Relaxed point defects in Ti2GeSi3 (C2221)

Each is one defect in a periodic cell, named by the atoms that it adds and removes. Nearby atoms may have rearranged, and its site needn't be the most stable one. Unless it was free, the lattice is the bulk crystal's, which may come from another functional.

Co in place of one Ge atom (CoGe7Si24Ti16, net moment 2.1 μB), relaxed in r2SCAN:
48
Lattice="4.8428 8.3346 0 4.8428 -8.3346 0 -4.8428 0 -8.5804" pbc="T T T"
Si 1.217 -2.826 -8.553
Ti -3.654 -0.008 -8.571
Ti 1.195 -0.009 -8.577
Si 3.668 1.384 -8.557
Ti -1.235 4.169 -8.574
Si 1.146 -5.504 -8.536
Si -1.198 1.375 -8.547
Si 1.273 5.52 -8.521
Si 2.295 -3.544 -6.462
Ti 2.424 -6.238 -6.429
Co 0 -4.72 -6.435
Ti 0 -2.054 -6.435
Ge -2.449 -0.707 -6.427
Ge 2.449 -0.707 -6.443
Si 0 0.731 -6.435
Si 4.843 0.977 -6.435
Ti 2.419 2.096 -6.442
Ge 0 3.47 -6.435
Si 2.548 4.79 -6.409
Ti 0 6.249 -6.435
Si 3.608 -5.538 -4.262
Ti 1.227 -4.18 -4.25
Si 3.57 -2.815 -4.35
Si 1.194 -1.371 -4.264
Si 6.014 -1.379 -4.266
Ti -1.195 -0.009 -4.293
Ti 3.654 -0.008 -4.3
Si 1.198 1.375 -4.324
Si 6.018 1.384 -4.314
Si 3.697 2.831 -4.335
Ti 1.235 4.169 -4.297
Si 3.626 5.509 -4.318
Ge 4.844 -3.47 -2.168
Ti 0.003 2.063 -2.155
Si 2.421 -4.916 -2.145
Ti 2.421 -2.109 -2.145
Si 0.002 -0.735 -2.144
Si 4.841 -0.735 -2.146
Ge 2.421 0.702 -2.145
Ge 7.264 0.694 -2.145
Ti 4.84 2.063 -2.135
Si 2.421 3.397 -2.145
Ge 4.841 4.865 -2.122
Ti 2.421 6.234 -2.145
Ti 3.616 -4.18 -0.04
Si 3.649 -1.371 -0.026
Si 8.515 -1.379 -0.024
Si 6.077 2.796 -0.028

Co in place of one Si atom (CoGe8Si23Ti16, net moment 2.1 μB), relaxed in r2SCAN:
48
Lattice="4.8428 8.3346 0 4.8428 -8.3346 0 -4.8428 0 -8.5804" pbc="T T T"
Ti -1.215 -4.156 -8.573
Si 1.23 -2.793 -8.55
Ti 1.202 -0.005 -8.575
Si -1.175 1.368 -8.551
Ti -1.222 4.174 -8.577
Si 1.255 5.537 -8.553
Si 3.736 1.353 -8.512
Ge 2.511 -0.637 -6.452
Ge 0 -5.04 -6.435
Si 2.4 -3.442 -6.439
Ti 0 -2.062 -6.435
Ge -2.511 -0.637 -6.419
Co 4.843 0.54 -6.435
Si 0 0.72 -6.435
Ti -2.413 2.096 -6.438
Ti 2.413 2.096 -6.433
Ge 0 3.451 -6.435
Si 2.442 4.892 -6.432
Ti 0 6.225 -6.435
Si 5.95 1.353 -4.359
Si 3.585 -5.545 -4.266
Ti 1.215 -4.156 -4.298
Si 3.588 -2.797 -4.318
Si 1.198 -1.353 -4.282
Si 6.007 -1.341 -4.265
Ti -1.202 -0.005 -4.296
Si 1.175 1.368 -4.319
Si 3.609 2.786 -4.263
Ti 1.222 4.174 -4.294
Si 3.613 5.542 -4.32
Ti 3.629 0.003 -4.237
Si -0.005 -0.714 -2.164
Ti 0.001 2.088 -2.156
Si 2.421 -4.881 -2.145
Ge 4.843 -3.449 -2.144
Ti 2.421 -2.075 -2.145
Si 4.848 -0.714 -2.126
Ge 2.421 0.734 -2.145
Ge 7.264 0.74 -2.145
Ti 4.842 2.088 -2.134
Si 2.421 3.458 -2.145
Ge 4.843 4.885 -2.146
Ti 2.421 6.25 -2.145
Ti 1.214 0.003 -0.053
Si 6.076 -5.549 -0.027
Si 3.644 -1.353 -0.009
Si 8.521 -1.341 -0.026
Si 6.101 2.79 -0.024
